Relaxed surfaces of Sc2GeSe (Cmcm)

Miller indices refer to the conventional cell with roughly a = 3.9 Å, b = 22.2 Å, c = 3.8 Å. A slab's termination, or an adsorbate's site, needn't be the most stable one. Unless it was free, the lattice is the bulk crystal's, which may come from another functional.

A (010) slab with O added as an adsorbate (8 Ge, 1 O, 16 Sc and 8 Se atoms), relaxed in r2SCAN with the first 16 atoms held:
33
Lattice="0 7.7767 0 -7.6714 -3.8884 0 0 0 23.0008" pbc="T T F"
Se -6.712 0 6.104
Se -2.877 0 6.104
Se -6.712 3.888 6.104
Se -2.877 3.888 6.104
Sc -4.795 -1.944 6.664
Sc -4.795 1.944 6.664
Sc -0.959 1.944 6.664
Sc -0.959 5.833 6.664
Sc -6.712 0 8.871
Sc -2.877 0 8.871
Sc -6.712 3.888 8.871
Sc -2.877 3.888 8.871
Ge -4.795 -1.944 9.313
Ge -4.795 1.944 9.313
Ge -0.959 1.944 9.313
Ge -0.959 5.833 9.313
Ge -6.726 1.944 11.167
Ge -2.864 1.944 11.167
Ge -6.72 -1.944 11.287
Ge -2.869 5.833 11.287
Sc -4.795 -0.002 11.552
Sc -0.959 0 11.629
Sc -4.795 3.891 11.552
Sc -0.959 3.888 11.629
Sc -6.843 1.944 13.801
Sc -2.746 1.944 13.801
Se -4.795 0.319 14.142
Se -4.795 3.57 14.142
Sc -6.313 -1.944 14.439
Se -0.959 0 14.431
Se -0.959 3.888 14.431
Sc -3.276 5.833 14.439
O -4.795 -1.944 15.618

A (010) slab with O added as an adsorbate (8 Ge, 1 O, 16 Sc and 8 Se atoms), relaxed in r2SCAN with the first 16 atoms held:
33
Lattice="0 7.7767 0 -7.6714 -3.8884 0 0 0 23.0008" pbc="T T F"
Se -6.712 0 6.104
Se -2.877 0 6.104
Se -6.712 3.888 6.104
Se -2.877 3.888 6.104
Sc -4.795 -1.944 6.664
Sc -4.795 1.944 6.664
Sc -0.959 1.944 6.664
Sc -0.959 5.833 6.664
Sc -6.712 0 8.871
Sc -2.877 0 8.871
Sc -6.712 3.888 8.871
Sc -2.877 3.888 8.871
Ge -4.795 -1.944 9.313
Ge -4.795 1.944 9.313
Ge -0.959 1.944 9.313
Ge -0.959 5.833 9.313
Ge -6.713 -1.944 11.23
Ge -6.713 1.944 11.19
Ge -2.9 1.944 11.208
Ge -2.853 5.833 11.208
Sc -4.799 -0.012 11.608
Sc -0.955 0.012 11.608
Sc -4.799 3.9 11.608
Sc -0.955 3.876 11.608
Sc -6.712 -1.944 13.889
Sc -2.91 1.944 13.875
Sc -2.843 5.833 13.875
Se -4.744 -0.06 14.334
Se -1.008 0.06 14.335
Se -1.008 3.829 14.335
Se -4.744 3.948 14.334
Sc -6.711 1.944 14.834
O -6.708 1.944 16.514

A (010) slab (8 Ge, 16 Sc and 8 Se atoms), relaxed in r2SCAN with the first 16 atoms held:
32
Lattice="0 7.7767 0 -7.6714 -3.8884 0 0 0 23.0008" pbc="T T F"
Se -6.712 0 6.104
Se -2.877 0 6.104
Se -6.712 3.888 6.104
Se -2.877 3.888 6.104
Sc -4.795 -1.944 6.664
Sc -4.795 1.944 6.664
Sc -0.959 1.944 6.664
Sc -0.959 5.833 6.664
Sc -6.712 0 8.871
Sc -2.877 0 8.871
Sc -6.712 3.888 8.871
Sc -2.877 3.888 8.871
Ge -4.795 -1.944 9.313
Ge -4.795 1.944 9.313
Ge -0.959 1.944 9.313
Ge -0.959 5.833 9.313
Ge -6.711 -1.944 11.194
Ge -6.714 1.944 11.192
Ge -2.875 1.944 11.192
Ge -2.878 5.833 11.194
Sc -4.795 0.001 11.636
Sc -0.959 0 11.635
Sc -4.795 3.887 11.636
Sc -0.959 3.888 11.635
Sc -6.703 -1.944 13.843
Sc -6.72 1.944 13.845
Sc -2.869 1.944 13.845
Sc -2.886 5.833 13.843
Se -4.795 0.004 14.405
Se -0.959 0 14.403
Se -4.795 3.885 14.405
Se -0.959 3.888 14.403
